Relaxed crystal structures

Sr3NiNb2O9 (P-3m1), relaxed in r2SCAN+U:
{"group": "P-3m1", "cell": {"a": 5.646, "c": 6.94}, "sites": [["Sr", "1a", 0, 0, 0], ["Sr", "2d", "1/3", "2/3", 0.3356], ["Ni", "1b", 0, 0, 0.5], ["Nb", "2d", "1/3", "2/3", 0.8194], ["O", "3e", 0.5, 0, 0], ["O", "6i", 0.1688, 0.8312, 0.6715]]}

La3Ni2TaO9 (P-3m1), relaxed in r2SCAN+U:
{"group": "P-3m1", "cell": {"a": 5.592, "c": 6.909}, "sites": [["La", "1a", 0, 0, 0], ["La", "2d", "1/3", "2/3", 0.2773], ["Ta", "1b", 0, 0, 0.5], ["Ni", "2d", "1/3", "2/3", 0.8272], ["O", "3e", 0.5, 0, 0], ["O", "6i", 0.1613, 0.8387, 0.6707]]}

Ba2EuNiTa2O9 (P-3m1), relaxed in r2SCAN+U:
{"group": "P-3m1", "cell": {"a": 5.703, "c": 7.083}, "sites": [["Eu", "1a", 0, 0, 0], ["Ba", "2d", "1/3", "2/3", 0.3394], ["Ni", "1b", 0, 0, 0.5], ["Ta", "2d", "1/3", "2/3", 0.8255], ["O", "3e", 0.5, 0, 0], ["O", "6i", 0.1687, 0.8313, 0.679]]}

Ba2EuNiTa2O9 (P-3m1), relaxed in r2SCANh:
{"group": "P-3m1", "cell": {"a": 5.692, "c": 7.064}, "sites": [["Eu", "1a", 0, 0, 0], ["Ba", "2d", "1/3", "2/3", 0.3392], ["Ni", "1b", 0, 0, 0.5], ["Ta", "2d", "1/3", "2/3", 0.825], ["O", "3e", 0.5, 0, 0], ["O", "6i", 0.169, 0.831, 0.6786]]}

Bi3Ni2TaO9 (P-3m1), relaxed in r2SCAN+U:
{"group": "P-3m1", "cell": {"a": 5.655, "c": 6.796}, "sites": [["Bi", "1a", 0, 0, 0], ["Bi", "2d", "1/3", "2/3", 0.2416], ["Ta", "1b", 0, 0, 0.5], ["Ni", "2d", "1/3", "2/3", 0.8108], ["O", "3e", 0.5, 0, 0], ["O", "6i", 0.1569, 0.8431, 0.6805]]}

Ba2EuNiTa2O9 (P3m1), relaxed in r2SCAN+U:
{"group": "P3m1", "cell": {"a": 5.733, "c": 7.009}, "sites": [["Ba", "1a", 0, 0, 0], ["Eu", "1b", "1/3", "2/3", 0.3391], ["Ba", "1c", "2/3", "1/3", 0.6592], ["Ni", "1a", 0, 0, 0.4976], ["Ta", "1b", "1/3", "2/3", 0.82], ["Ta", "1c", "2/3", "1/3", 0.1767], ["O", "3d", 0.4988, 0.5012, 0.0006], ["O", "3d", 0.1722, 0.8278, 0.6678], ["O", "3d", 0.8294, 0.1706, 0.3255]]}

Ba2EuNiTa2O9 (I4/mmm), relaxed in r2SCAN+U:
{"group": "I4/mmm", "cell": {"a": 5.722, "c": 24.32}, "sites": [["Ba", "8g", 0, 0.5, 0.0908], ["Eu", "4d", 0, 0.5, 0.25], ["Ta", "2a", 0, 0, 0], ["Ta", "2b", 0, 0, 0.5], ["Ta", "4e", 0, 0, 0.1739], ["Ni", "4e", 0, 0, 0.3335], ["O", "4e", 0, 0, 0.0818], ["O", "4e", 0, 0, 0.2511], ["O", "4e", 0, 0, 0.4201], ["O", "8h", 0.2485, 0.2485, 0], ["O", "16m", 0.2431, 0.2431, 0.1697]]}
